Relaxed surfaces of LaIr9Cs10O30 (R-3m)

Miller indices refer to the conventional cell with roughly a = 6.4 Å, c = 76.1 Å. A slab's termination, or an adsorbate's site, needn't be the most stable one. Unless it was free, the lattice is the bulk crystal's, which may come from another functional.

A (0 1 -1 14) slab (30 Cs, 27 Ir, 3 La and 90 O atoms, net moment 0.9 μB), relaxed in r2SCAN with the first 55 atoms held:
150
Lattice="6.3714 0 0 0 36.1196 0 0 0 27.9883" pbc="T T F"
Cs 3.186 23.882 11.829
O 1.952 12.79 12.059
O 4.419 12.79 12.059
O 1.253 5.247 12.276
O 5.118 5.247 12.276
O 1.87 33.794 12.498
O 4.502 33.794 12.498
Ir 3.186 14.297 12.576
Ir 0 6.703 12.724
O 1.791 15.55 12.701
O 4.58 15.55 12.701
O 1.342 26.226 12.694
O 5.03 26.226 12.694
La 0 17.169 12.873
Ir 3.186 35.229 12.873
O 1.791 18.788 13.044
O 4.58 18.788 13.044
Ir 0 27.635 13.022
O 1.342 8.112 13.052
O 5.03 8.112 13.052
O 1.87 0.544 13.248
O 4.502 0.544 13.248
Ir 3.186 20.041 13.17
O 1.253 29.091 13.47
O 5.118 29.091 13.47
O 1.952 21.548 13.686
O 4.419 21.548 13.686
Cs 3.186 10.456 13.917
Cs 0 3.058 14.265
Cs 0 13.436 14.323
O 0 10.379 14.431
O 3.186 13.828 14.395
Ir 0 8.426 14.476
O 3.186 2.861 14.623
Cs 3.186 31.727 14.558
Ir 3.186 0.883 14.676
O 0 6.455 14.681
Cs 3.186 6.152 14.787
Cs 0 24.252 14.828
O 0 31.485 14.769
O 3.186 35.039 14.846
O 3.186 23.949 14.934
Ir 0 29.522 14.939
O 0 27.544 14.992
Ir 3.186 21.978 15.139
Cs 0 34.797 15.057
O 0 16.577 15.22
O 3.186 20.025 15.184
Cs 3.186 16.969 15.292
Cs 3.186 27.346 15.35
Cs 0 19.948 15.698
O 1.234 8.856 15.929
O 5.138 8.856 15.929
O 1.932 1.313 16.145
O 4.439 1.313 16.145
O 4.347 10.236 7.316
O 1.113 2.739 7.512
O 4.343 31.338 7.775
O 0.312 16.847 7.85
O 1.955 9.246 8.503
O 1.484 19.454 8.503
Ir 3.218 10.455 8.57
O 5.124 1.734 8.716
Ir 0.006 2.959 8.784
Ir 0.127 18.312 8.76
O 5.003 19.357 8.917
O 1.969 30.305 8.964
Ir 3.212 31.535 9.03
La 3.275 21.069 9.132
O 1.484 22.614 9.15
O 5.042 22.572 9.15
O 1.967 11.91 9.168
O 4.439 11.989 9.181
O 5.136 4.412 9.381
O 1.245 4.489 9.395
Ir 0.064 23.716 9.592
O 1.968 32.984 9.635
O 4.423 33.072 9.646
Cs 0.032 14.196 9.709
O 1.27 25.288 9.945
O 5.168 25.259 9.919
Cs 3.171 6.818 10.118
Cs 6.354 35.43 10.307
Cs 3.164 17.325 10.52
O 6.236 17.641 10.473
Cs 3.159 27.846 10.53
O 3.182 10.417 10.615
Ir 3.204 12.374 10.595
O 3.201 14.324 10.553
O 6.353 2.904 10.827
Ir 0.012 4.859 10.8
O 0.015 6.832 10.761
Cs 0.023 10.094 10.88
O 3.194 35.43 10.925
Cs 3.2 2.609 11.075
O 6.36 27.838 11.051
O 3.173 31.506 11.07
Ir 3.198 33.457 11.054
O 3.168 20.485 11.277
Ir 0.005 25.878 11.292
Cs 0.02 31.198 11.388
O 0.024 23.899 11.499
Cs 0.005 20.871 11.588
O 1.26 29.965 16.409
O 5.106 29.961 16.407
Ir 0.003 10.37 16.465
Ir 3.17 2.785 16.611
O 1.396 11.6 16.579
O 4.983 11.601 16.583
O 1.885 22.383 16.61
O 4.487 22.383 16.611
Ir 6.366 31.447 16.79
La 3.186 13.279 16.884
Ir 3.186 23.854 16.944
O 1.363 14.977 16.978
O 5.01 14.978 16.979
O 1.857 4.16 17.122
Ir 0.001 16.244 17.105
O 4.289 4.279 17.188
O 1.317 32.881 17.167
O 5.038 32.876 17.159
O 1.871 25.285 17.296
O 4.499 25.285 17.296
O 1.293 17.754 17.511
O 5.081 17.754 17.511
Cs 0.025 6.657 17.716
Cs 3.166 35.242 17.889
Cs 6.37 27.607 18.025
O 0.008 9.895 18.235
Cs 3.186 20.141 18.268
Cs 3.207 9.753 18.392
Cs 6.288 2.294 18.568
O 3.055 2.684 18.563
Cs 3.18 30.728 18.632
Ir 6.357 33.313 18.589
Ir 2.938 4.697 18.71
Ir 3.185 25.803 18.735
Cs 0 23.269 18.849
O 6.362 31.316 18.767
O 3.191 13.056 18.944
Ir 0.001 18.256 18.927
O 3.186 23.768 18.9
O 3.895 6.093 19.099
Cs 0.003 12.966 19.143
O 0.001 16.251 19.098
Cs 3.188 15.968 19.45
O 6.348 34.636 19.689
O 1.548 4.592 19.789
O 3.185 27.179 19.778
O 0.002 19.628 19.981

A (0 1 -1 14) slab (30 Cs, 27 Ir, 3 La and 90 O atoms, net moment 0.3 μB), relaxed in r2SCAN with the first 55 atoms held:
150
Lattice="6.3714 0 0 0 36.1196 0 0 0 27.9883" pbc="T T F"
Cs 3.186 23.882 11.829
O 1.952 12.79 12.059
O 4.419 12.79 12.059
O 1.253 5.247 12.276
O 5.118 5.247 12.276
O 1.87 33.794 12.498
O 4.502 33.794 12.498
Ir 3.186 14.297 12.576
Ir 0 6.703 12.724
O 1.791 15.55 12.701
O 4.58 15.55 12.701
O 1.342 26.226 12.694
O 5.03 26.226 12.694
La 0 17.169 12.873
Ir 3.186 35.229 12.873
O 1.791 18.788 13.044
O 4.58 18.788 13.044
Ir 0 27.635 13.022
O 1.342 8.112 13.052
O 5.03 8.112 13.052
O 1.87 0.544 13.248
O 4.502 0.544 13.248
Ir 3.186 20.041 13.17
O 1.253 29.091 13.47
O 5.118 29.091 13.47
O 1.952 21.548 13.686
O 4.419 21.548 13.686
Cs 3.186 10.456 13.917
Cs 0 3.058 14.265
Cs 0 13.436 14.323
O 0 10.379 14.431
O 3.186 13.828 14.395
Ir 0 8.426 14.476
O 3.186 2.861 14.623
Cs 3.186 31.727 14.558
Ir 3.186 0.883 14.676
O 0 6.455 14.681
Cs 3.186 6.152 14.787
Cs 0 24.252 14.828
O 0 31.485 14.769
O 3.186 35.039 14.846
O 3.186 23.949 14.934
Ir 0 29.522 14.939
O 0 27.544 14.992
Ir 3.186 21.978 15.139
Cs 0 34.797 15.057
O 0 16.577 15.22
O 3.186 20.025 15.184
Cs 3.186 16.969 15.292
Cs 3.186 27.346 15.35
Cs 0 19.948 15.698
O 1.234 8.856 15.929
O 5.138 8.856 15.929
O 1.932 1.313 16.145
O 4.439 1.313 16.145
O 4.342 10.247 7.307
O 1.141 2.782 7.502
O 6.306 16.869 7.744
O 4.344 31.335 7.776
O 1.952 9.253 8.494
Ir 3.215 10.461 8.563
O 1.523 19.338 8.625
O 5.144 1.755 8.704
Ir 0.068 18.292 8.714
Ir 0.021 2.983 8.766
O 4.942 19.344 8.91
O 1.969 30.304 8.963
Ir 3.212 31.535 9.03
La 3.266 21.058 9.132
O 1.463 22.59 9.146
O 1.965 11.915 9.166
O 4.437 11.993 9.178
O 5.025 22.56 9.162
O 5.147 4.432 9.376
O 1.241 4.518 9.389
Ir 0.053 23.706 9.598
O 1.968 32.985 9.633
O 4.423 33.073 9.645
Cs 0.022 14.184 9.716
O 1.266 25.273 9.947
O 5.162 25.25 9.925
Cs 3.173 6.825 10.119
Cs 6.352 35.439 10.306
Cs 3.186 17.321 10.528
O 6.319 17.732 10.493
Cs 3.158 27.865 10.541
O 3.18 10.418 10.608
Ir 3.203 12.375 10.594
O 3.2 14.326 10.554
O 6.359 2.934 10.81
Ir 0.012 4.889 10.799
O 0.011 6.866 10.763
Cs 0.021 10.087 10.879
O 3.194 35.431 10.925
O 6.361 27.829 11.048
Cs 3.205 2.622 11.07
O 3.173 31.505 11.069
Ir 3.198 33.458 11.054
O 3.168 20.497 11.295
Ir 0.004 25.873 11.294
Cs 0.02 31.21 11.383
O 0.019 23.895 11.506
Cs 0.005 20.856 11.567
O 1.266 29.966 16.407
O 5.1 29.963 16.404
Ir 0.002 10.367 16.463
Ir 3.169 2.786 16.611
O 1.394 11.6 16.579
O 4.983 11.6 16.583
O 1.888 22.385 16.608
O 4.484 22.385 16.608
Ir 6.366 31.448 16.788
La 3.186 13.268 16.884
Ir 3.186 23.859 16.949
O 1.363 14.979 16.98
O 5.009 14.979 16.981
O 1.853 4.161 17.121
Ir 0 16.242 17.105
O 4.285 4.283 17.183
O 1.325 32.878 17.171
O 5.028 32.873 17.161
O 1.867 25.29 17.311
O 4.503 25.289 17.312
O 1.291 17.757 17.51
O 5.082 17.757 17.51
Cs 0.017 6.644 17.71
Cs 3.165 35.258 17.887
Cs 6.37 27.632 18.024
O 0.008 9.892 18.231
Cs 3.186 20.133 18.271
Cs 3.207 9.703 18.36
Cs 6.285 2.296 18.565
O 3.053 2.69 18.565
Cs 3.18 30.758 18.624
Ir 6.354 33.321 18.577
Ir 2.931 4.703 18.704
Ir 3.184 25.793 18.744
Cs 0 23.252 18.849
O 6.362 31.324 18.761
O 3.19 13.07 18.946
Ir 0.001 18.265 18.923
O 3.186 23.768 18.911
O 3.878 6.11 19.083
Cs 0.003 12.954 19.145
O 0.001 16.26 19.097
Cs 3.187 15.969 19.451
O 6.341 34.662 19.657
O 1.542 4.6 19.788
O 3.182 27.161 19.795
O 0.001 19.646 19.968

A (01-18) slab (30 Cs, 27 Ir, 3 La and 90 O atoms), relaxed in r2SCAN:
150
Lattice="6.3714 0 0 0 29.2932 0 0 0 30.6924" pbc="T T F"
O 1.751 4.062 8.023
O 4.621 4.062 8.023
O 3.186 15.383 8.325
Cs 0 15.959 8.273
Ir 3.186 4.995 8.353
O 1.967 6.666 8.467
O 4.405 6.666 8.467
Cs 3.186 27.572 8.539
Cs 0 8.974 8.605
O 0 26.65 8.574
O 0 23.162 8.962
O 3.186 9.397 9.129
Ir 0 24.837 9.404
Ir 3.186 7.526 9.669
Ir 3.186 15.464 10.128
O 3.186 5.553 10.214
O 1.944 17.086 10.206
O 4.428 17.086 10.206
Cs 0 5.241 10.396
O 1.734 14.284 10.382
O 4.637 14.284 10.382
O 1.435 25.689 10.4
O 4.937 25.689 10.4
Cs 3.186 23.127 10.487
Ir 0 27.133 10.463
O 1.263 28.656 10.542
O 5.108 28.656 10.542
O 3.186 19.751 10.724
Cs 0 19.929 10.69
La 0 12.668 10.848
Cs 3.186 2.296 10.922
O 1.775 11.119 10.894
O 4.596 11.119 10.894
O 1.939 8.326 10.992
O 4.432 8.326 10.992
O 0 2.049 11.141
Ir 3.186 9.88 11.071
Ir 3.186 17.902 11.46
Ir 0 0.199 11.809
O 3.186 16.064 12.084
O 0 27.595 12.378
Cs 0 16.109 12.673
O 1.842 18.585 12.746
O 4.53 18.585 12.746
Ir 3.186 20.035 12.692
O 1.924 21.567 12.739
O 4.448 21.567 12.739
Cs 3.186 27.572 12.888
Cs 0 9.456 12.978
O 3.186 9.911 12.961
Cs 3.186 13.147 13.043
O 1.321 0.908 13.097
O 5.05 0.908 13.097
Ir 0 2.393 13.087
O 1.323 3.868 13.058
O 5.049 3.868 13.058
O 0 12.759 13.103
Cs 3.186 6.423 13.245
Cs 0 24.551 13.272
O 3.186 24.216 13.382
O 0 6.475 13.774
Ir 3.186 22.355 14.06
Ir 0 4.596 14.341
O 3.186 20.466 14.625
O 0 2.743 15.04
Ir 0 12.784 15.003
Cs 0 20.334 15.042
O 1.239 14.367 15.083
O 5.133 14.367 15.083
O 1.394 11.542 15.179
O 4.978 11.542 15.179
Cs 3.186 2.55 15.334
O 1.867 26.024 15.344
O 4.505 26.024 15.344
La 3.186 9.887 15.354
Cs 3.186 17.226 15.371
O 1.867 23.046 15.357
O 4.505 23.046 15.357
Ir 3.186 24.535 15.35
O 1.394 8.232 15.528
O 4.978 8.232 15.528
O 1.239 5.408 15.624
O 5.133 5.408 15.624
Ir 0 6.99 15.704
O 0 17.032 15.664
Cs 0 28.736 15.659
O 3.186 28.606 16.078
Ir 0 15.179 16.365
Ir 3.186 26.716 16.641
O 0 13.301 16.933
O 3.186 24.854 17.319
Cs 0 24.519 17.429
Cs 3.186 13.352 17.461
O 0 7.014 17.604
O 1.323 15.908 17.647
O 5.049 15.908 17.647
Ir 0 17.383 17.617
O 1.321 18.868 17.605
O 5.05 18.868 17.605
Cs 3.186 6.628 17.664
O 3.186 9.863 17.746
Cs 0 10.318 17.729
Cs 3.186 21.499 17.814
O 1.842 1.192 17.957
O 4.53 1.192 17.957
Cs 0 3.667 18.032
O 1.923 27.503 17.963
O 4.448 27.503 17.963
Ir 3.186 29.035 18.01
O 0 21.474 18.323
O 3.186 3.712 18.623
Ir 0 19.578 18.893
Ir 3.186 1.874 19.245
Ir 3.186 9.894 19.637
O 0 17.729 19.562
O 1.939 11.448 19.715
O 4.432 11.448 19.715
O 1.775 8.656 19.814
O 4.596 8.656 19.814
Cs 3.186 17.48 19.781
La 0 7.106 19.86
O 3.186 0.024 19.979
Cs 0 29.138 20.013
O 1.263 20.415 20.159
O 5.108 20.415 20.159
Ir 0 21.937 20.238
Cs 3.186 25.945 20.214
O 1.734 5.491 20.326
O 4.637 5.491 20.326
Cs 0 14.533 20.308
O 1.436 23.381 20.303
O 4.935 23.381 20.303
O 1.944 2.688 20.5
O 4.427 2.688 20.5
O 3.186 14.221 20.49
Ir 3.186 4.31 20.579
Ir 3.186 12.249 21.037
Ir 0 24.234 21.294
O 3.186 10.378 21.578
O 0 25.91 21.732
Cs 0 10.802 22.102
O 0 22.422 22.126
O 1.967 13.11 22.239
O 4.404 13.11 22.239
Cs 3.186 21.499 22.163
Cs 0 3.813 22.434
O 3.186 4.39 22.382
Ir 3.186 14.781 22.351
O 1.75 15.714 22.679
O 4.621 15.714 22.679
